Relaxed surfaces of DyNbO4 (I41/a)

Miller indices refer to the conventional cell with roughly a = 5.2 Å, c = 11.0 Å. A slab's termination, or an adsorbate's site, needn't be the most stable one. Unless it was free, the lattice is the bulk crystal's, which may come from another functional.

A (114) slab (10 Dy, 10 Nb and 40 O atoms), relaxed in r2SCAN:
60
Lattice="7.3451 0 0 3.6725 9.1675 0 0 0 28.6898" pbc="T T F"
O 6.657 1.756 8.099
Nb 7.909 1.675 9.412
Dy 4.67 1.809 9.423
O 2.411 2.446 9.435
O 7.817 4.392 9.614
O 4.708 4.15 9.724
O 4.433 9.061 9.686
O 8.195 8.775 9.831
Dy 2.571 4.556 10.437
Nb 6.291 4.881 10.528
O 6.236 6.719 10.543
O 6.507 2.198 10.596
Nb 8.215 8.018 11.483
O 8.745 6.202 11.573
Dy 4.67 8.02 11.643
O 4.196 1.622 11.697
O 1.151 1.138 12.044
O 4.213 5.705 11.999
O 9.804 8.77 12.157
O 6.578 4.278 12.311
O 2.36 3.687 12.397
O 6.692 8.464 12.591
Dy 6.373 1.905 12.747
Nb 2.698 1.852 12.767
Nb 4.618 5.041 13.71
Dy 8.264 5.052 13.726
O 4.771 3.166 13.911
O 4.306 7.792 14.003
O 8.042 2.75 14.177
O 8.534 7.271 14.29
O 6.156 5.859 14.399
O 2.976 1.212 14.513
O 3.039 5.338 14.687
O 6.247 0.797 14.779
Dy 6.426 8.079 14.964
Nb 10.072 8.089 14.979
Nb 0.975 2.111 15.923
Dy 4.645 2.057 15.942
O 7.998 4.666 16.099
O 1.313 0.276 16.293
O 8.112 8.852 16.379
O 4.886 4.36 16.533
O 2.522 2.825 16.646
O 3.132 7.425 16.691
O 6.822 2.34 16.993
Dy 2.675 5.11 17.047
O 5.945 6.928 17.116
Nb 6.475 5.112 17.206
O 4.511 1.765 18.094
O 8.454 6.411 18.147
Nb 8.399 8.249 18.162
Dy 4.774 8.574 18.253
O 6.496 4.355 18.859
O 2.912 4.07 19.003
O 9.983 8.98 18.966
O 6.873 8.738 19.076
O 1.261 1.517 19.255
Dy 6.347 2.154 19.267
Nb 3.109 2.287 19.278
O 4.361 2.207 20.59

A (112) slab (8 Dy, 8 Nb and 32 O atoms), relaxed in r2SCAN:
48
Lattice="6.6015 0 0 0 7.3451 0 0 0 28.2053" pbc="T T F"
O 2.64 6.27 7.766
O 5.531 6.71 8.817
O 1.335 1.187 8.916
O 5.257 2.546 9.031
Nb 6.203 0.944 9.506
Nb 2.873 6.415 9.465
Dy 2.97 2.61 9.67
Dy 6.019 4.672 9.665
O 3.785 4.753 9.875
O 3.671 0.678 10.299
O 1.204 5.979 10.283
O 0.917 3.137 10.694
O 6.215 0.72 11.394
O 3.473 2.957 11.822
O 5.767 4.897 11.841
O 3.183 6.185 12.309
Nb 0.85 2.737 12.539
Dy 0.881 6.434 12.549
Dy 4.196 0.894 12.577
Nb 4.071 4.574 12.591
O 1.832 1.186 12.885
O 5.771 2.515 13.333
O 1.549 4.309 13.311
O 5.522 6.71 13.779
O 4.068 4.307 14.426
O 3.818 1.158 14.872
O 1.439 6.708 14.894
O 1.156 2.487 15.32
Dy 5.393 2.778 15.628
Nb 5.518 6.443 15.614
Nb 2.138 0.935 15.666
Dy 2.107 4.584 15.657
O 6.406 4.832 15.897
O 6.116 0.715 16.383
O 3.822 6.121 16.364
O 3.375 2.953 16.812
O 2.071 0.535 17.511
O 5.918 2.994 17.906
O 1.784 5.039 17.922
O 5.804 6.265 18.33
Dy 0.017 1.062 18.535
Dy 3.57 6.346 18.54
Nb 3.386 2.728 18.7
Nb 0.114 4.603 18.74
O 4.332 1.127 19.174
O 1.652 2.485 19.289
O 4.059 4.308 19.388
O 0.347 4.748 20.439

A (213) slab (12 Dy, 12 Nb and 48 O atoms), relaxed in r2SCAN:
72
Lattice="6.6015 0 0 2.0431 11.4325 0 0 0 29.0691" pbc="T T F"
O 4.873 9.888 7.769
O 7.66 10.225 8.846
Dy 1.706 8.08 9.184
O 1.298 0.661 9.266
Nb 5.157 9.573 9.437
O 2.632 6.07 9.506
O 6.158 7.96 9.536
O 5.22 1.809 9.816
Nb 6.244 0.189 9.879
O 3.41 9.086 10.106
Dy 2.949 1.665 10.426
O 5.728 11.069 10.587
O 5.336 5.746 10.818
Dy 5.966 3.624 11.017
O 3.667 3.75 10.989
Nb 2.903 5.484 11.215
O 1.39 7.595 11.308
O 0.903 1.923 11.569
O 8.334 10.89 11.646
O 1.204 4.863 11.806
Nb 6.195 7.111 11.751
O 5.327 8.746 12.05
Dy 3.018 8.946 12.37
O 3.563 6.705 12.54
O 3.526 1.519 12.593
Dy 6.275 10.704 12.813
O 5.745 3.34 13.149
Nb 0.822 1.012 13.23
O 3.934 10.917 13.199
O 6.217 6.425 13.523
O 7.656 8.98 13.573
Nb 4.078 2.779 13.869
O 3.149 4.387 13.915
O 5.751 0.631 13.981
Dy 0.849 4.58 14.295
O 1.494 2.322 14.397
O 3.536 8.576 14.672
Dy 4.182 6.319 14.774
O 5.882 10.267 15.088
O 1.882 6.511 15.154
Nb 7.554 8.12 15.2
O 3.976 1.918 15.496
O 5.416 4.473 15.546
Nb 4.209 9.887 15.839
O 5.887 7.558 15.92
O 3.14 11.414 15.87
Dy 5.357 0.194 16.256
O 1.467 4.194 16.529
O 8.106 9.38 16.476
Dy 2.013 1.953 16.699
O 6.305 2.152 17.019
Nb 5.438 3.787 17.318
O 3.827 6.036 17.263
O 3.299 0.008 17.423
O 4.128 8.976 17.5
O 3.64 3.303 17.761
Nb 2.128 5.414 17.855
O 1.363 7.149 18.081
Dy 5.666 7.274 18.052
O 6.296 5.153 18.251
O 7.948 11.262 18.483
Dy 2.081 9.234 18.643
O 1.621 1.812 18.963
Nb 5.389 10.709 19.19
O 6.412 9.09 19.253
O 5.474 2.938 19.533
Nb 6.476 1.325 19.632
O 2.398 4.829 19.563
O 3.733 10.237 19.803
Dy 3.325 2.818 19.885
O 3.972 0.674 20.223
O 6.759 1.011 21.3

A (001) slab (6 Dy, 6 Nb and 24 O atoms), relaxed in r2SCAN with the first 16 atoms held:
36
Lattice="5.1938 0 0 0 5.1938 0 0 0 31.024" pbc="T T F"
O 4.267 2.598 12.383
O 0.927 5.193 12.383
O 1.67 2.598 13.156
O 3.524 5.193 13.156
Dy 0 1.298 14.141
Nb 2.597 3.895 14.141
O 3.894 2.968 15.125
O 1.299 4.822 15.125
O 3.894 0.371 15.899
O 1.299 2.225 15.899
Nb 2.597 1.298 16.883
Dy 0 3.895 16.883
O 1.67 0.001 17.868
O 3.524 2.596 17.868
O 4.267 0.001 18.641
O 0.927 2.596 18.641
O 4.185 0.125 7.744
O 1.009 2.471 7.744
Nb 0 1.298 8.722
Dy 2.597 3.895 8.703
O 1.352 0.272 9.614
O 3.841 2.325 9.614
O 1.271 2.913 10.433
O 3.923 4.878 10.433
Dy 2.597 1.298 11.392
Nb 0 3.895 11.402
Nb 0 1.298 19.622
Dy 2.597 3.895 19.632
O 1.271 0.316 20.591
O 3.923 2.281 20.591
O 1.352 2.869 21.41
O 3.841 4.922 21.41
Dy 2.597 1.298 22.321
Nb 0 3.895 22.302
O 4.185 2.722 23.28
O 1.009 5.068 23.28
